Relaxed crystal structures

PtIn2Te5 (R-3m), relaxed in r2SCAN+rVV10:
{"group": "R-3m", "cell": {"a": 4.167, "c": 44.935}, "sites": [["Pt", "3a", 0, 0, 0], ["In", "6c", 0, 0, 0.1236], ["Te", "3b", 0, 0, 0.5], ["Te", "6c", 0, 0, 0.245], ["Te", "6c", 0, 0, 0.362]]}

PtIn2Te5 (Pmma), relaxed in r2SCAN+rVV10:
{"group": "Pmma", "cell": {"a": 19.913, "b": 4.253, "c": 6.163}, "sites": [["Pt", "2a", 0, 0, 0], ["In", "4j", 0.1421, 0.5, 0.4358], ["Te", "4i", 0.1309, 0, 0.1305], ["Te", "4j", 0.0265, 0.5, 0.7326], ["Te", "2f", 0.25, 0.5, 0.7089]]}

PtIn2Te5 (P-3), relaxed in r2SCAN+rVV10:
{"group": "P-3", "cell": {"a": 7.781, "c": 40.851}, "sites": [["Pt", "2c", 0, 0, 0.0677], ["Pt", "6g", 0.4987, 0.0004, 0.0677], ["Te", "2d", "1/3", "2/3", 0.0333], ["Te", "6g", 0.8347, 0.6665, 0.0332], ["Te", "2d", "2/3", "1/3", 0.104], ["Te", "6g", 0.1701, 0.3339, 0.1036], ["Te", "6g", 0.3306, 0.0015, 0.1939], ["In", "6g", 0.6598, -0.0005, 0.225], ["Te", "6g", 0.6809, -0.0006, 0.2916], ["In", "2d", "1/3", "2/3", 0.3269], ["In", "2d", "2/3", "1/3", 0.3265], ["Te", "6g", 0.3194, 0.0003, 0.3617], ["In", "6g", 0.3404, 0.0001, 0.4283], ["Te", "6g", 0.6709, -0.0001, 0.4593]]}

PtIn2Te5 (P-3m1), relaxed in r2SCAN+rVV10:
{"group": "P-3m1", "cell": {"a": 4.155, "c": 136.926}, "sites": [["Pt", "1a", 0, 0, 0], ["Pt", "2c", 0, 0, 0.0372], ["Pt", "2c", 0, 0, 0.0745], ["Pt", "2c", 0, 0, 0.1117], ["Pt", "2c", 0, 0, 0.149], ["Te", "2d", "1/3", "2/3", 0.0096], ["Te", "2d", "1/3", "2/3", 0.0468], ["Te", "2d", "1/3", "2/3", 0.084], ["Te", "2d", "1/3", "2/3", 0.1213], ["Te", "2d", "1/3", "2/3", 0.1587], ["Te", "2d", "2/3", "1/3", 0.0276], ["Te", "2d", "2/3", "1/3", 0.0649], ["Te", "2d", "2/3", "1/3", 0.1022], ["Te", "2d", "2/3", "1/3", 0.1396], ["Te", "2d", "2/3", "1/3", 0.1774], ["In", "2c", 0, 0, 0.1893], ["Te", "2d", "1/3", "2/3", 0.203], ["In", "2d", "2/3", "1/3", 0.2179], ["Te", "2c", 0, 0, 0.229], ["Te", "2d", "1/3", "2/3", 0.252], ["In", "2d", "2/3", "1/3", 0.2633], ["Te", "2c", 0, 0, 0.2778], ["In", "2d", "1/3", "2/3", 0.2923], ["Te", "2d", "2/3", "1/3", 0.3036], ["Te", "2c", 0, 0, 0.3263], ["In", "2d", "1/3", "2/3", 0.3376], ["Te", "2d", "2/3", "1/3", 0.3521], ["In", "2c", 0, 0, 0.3666], ["Te", "2d", "1/3", "2/3", 0.3779], ["Te", "2d", "2/3", "1/3", 0.4004], ["In", "2c", 0, 0, 0.4116], ["Te", "2d", "1/3", "2/3", 0.4261], ["In", "2d", "2/3", "1/3", 0.4406], ["Te", "2c", 0, 0, 0.4519], ["Te", "2d", "1/3", "2/3", 0.4742], ["In", "2d", "2/3", "1/3", 0.4855], ["Te", "1b", 0, 0, 0.5]]}

PtIn2Te5 (R3m), relaxed in r2SCAN+rVV10:
{"group": "R3m", "cell": {"a": 4.194, "c": 47.445}, "sites": [["Pt", "3a", 0, 0, 0], ["Te", "3a", 0, 0, 0.6937], ["Te", "3a", 0, 0, 0.306], ["Te", "3a", 0, 0, 0.4236], ["In", "3a", 0, 0, 0.1202], ["Te", "3a", 0, 0, 0.178], ["In", "3a", 0, 0, 0.8825], ["Te", "3a", 0, 0, 0.5821]]}

PtIn2Te5 (C2/m), relaxed in r2SCAN+rVV10:
{"group": "C2/m", "cell": {"a": 7.258, "b": 12.611, "c": 15.608, "beta": 101.56}, "sites": [["Pt", "2a", 0, 0, 0], ["In", "4g", 0, 0.3379, 0], ["Te", "4i", 0.3522, 0, 0.1058], ["Te", "8j", 0.888, 0.1536, 0.0979], ["Te", "4i", 0.7698, 0, 0.2727], ["Te", "8j", 0.2285, 0.1513, 0.293], ["Pt", "4i", 0.1186, 0, 0.3921], ["In", "8j", 0.1201, 0.3424, 0.3699], ["Te", "2d", 0.5, 0, 0.5], ["Te", "4h", 0, 0.1382, 0.5]]}

PtIn2Te5 (R-3m), relaxed in r2SCAN+rVV10:
{"group": "R-3m", "cell": {"a": 4.166, "c": 89.889}, "sites": [["In", "3a", 0, 0, 0], ["In", "3b", 0, 0, 0.5], ["In", "6c", 0, 0, 0.1239], ["Pt", "6c", 0, 0, 0.061], ["Te", "6c", 0, 0, 0.6857], ["Te", "6c", 0, 0, 0.3798], ["Te", "6c", 0, 0, 0.7418], ["Te", "6c", 0, 0, 0.4401], ["Te", "6c", 0, 0, 0.8133]]}

PtIn2Te5 (P-3m1), relaxed in r2SCAN+rVV10:
{"group": "P-3m1", "cell": {"a": 4.157, "c": 15.127}, "sites": [["Pt", "1a", 0, 0, 0], ["Te", "2d", "1/3", "2/3", 0.0853], ["Te", "2d", "2/3", "1/3", 0.2662], ["In", "2d", "1/3", "2/3", 0.3718], ["Te", "1b", 0, 0, 0.5]]}

PtIn2Te5 (P63mc), relaxed in r2SCAN+rVV10:
{"group": "P6_3mc", "cell": {"a": 4.213, "c": 29.626}, "sites": [["Pt", "2a", 0, 0, 0], ["In", "2a", 0, 0, 0.1155], ["In", "2a", 0, 0, 0.3186], ["Te", "2b", "1/3", "2/3", 0.0429], ["Te", "2b", "1/3", "2/3", 0.665], ["Te", "2b", "1/3", "2/3", 0.2656], ["Te", "2b", "1/3", "2/3", 0.8804], ["Te", "2b", "1/3", "2/3", 0.4543]]}

PtIn2Te5 (R-3m), relaxed in HSE06+D3:
{"group": "R-3m", "cell": {"a": 4.115, "c": 43.019}, "sites": [["Pt", "3a", 0, 0, 0], ["In", "6c", 0, 0, 0.1227], ["Te", "3b", 0, 0, 0.5], ["Te", "6c", 0, 0, 0.2473], ["Te", "6c", 0, 0, 0.3627]]}

PtIn2Te5 (R-3m), relaxed in r2SCAN+rVV10:
{"group": "R-3m", "cell": {"a": 4.162, "c": 180.867}, "sites": [["Pt", "6c", 0, 0, 0.0141], ["Pt", "6c", 0, 0, 0.2361], ["In", "6c", 0, 0, 0.0448], ["In", "6c", 0, 0, 0.2056], ["In", "6c", 0, 0, 0.2671], ["In", "6c", 0, 0, 0.4828], ["Te", "6c", 0, 0, 0.0749], ["Te", "6c", 0, 0, 0.1044], ["Te", "6c", 0, 0, 0.1382], ["Te", "6c", 0, 0, 0.1755], ["Te", "6c", 0, 0, 0.2973], ["Te", "6c", 0, 0, 0.3263], ["Te", "6c", 0, 0, 0.3547], ["Te", "6c", 0, 0, 0.3888], ["Te", "6c", 0, 0, 0.4234], ["Te", "6c", 0, 0, 0.4522]]}
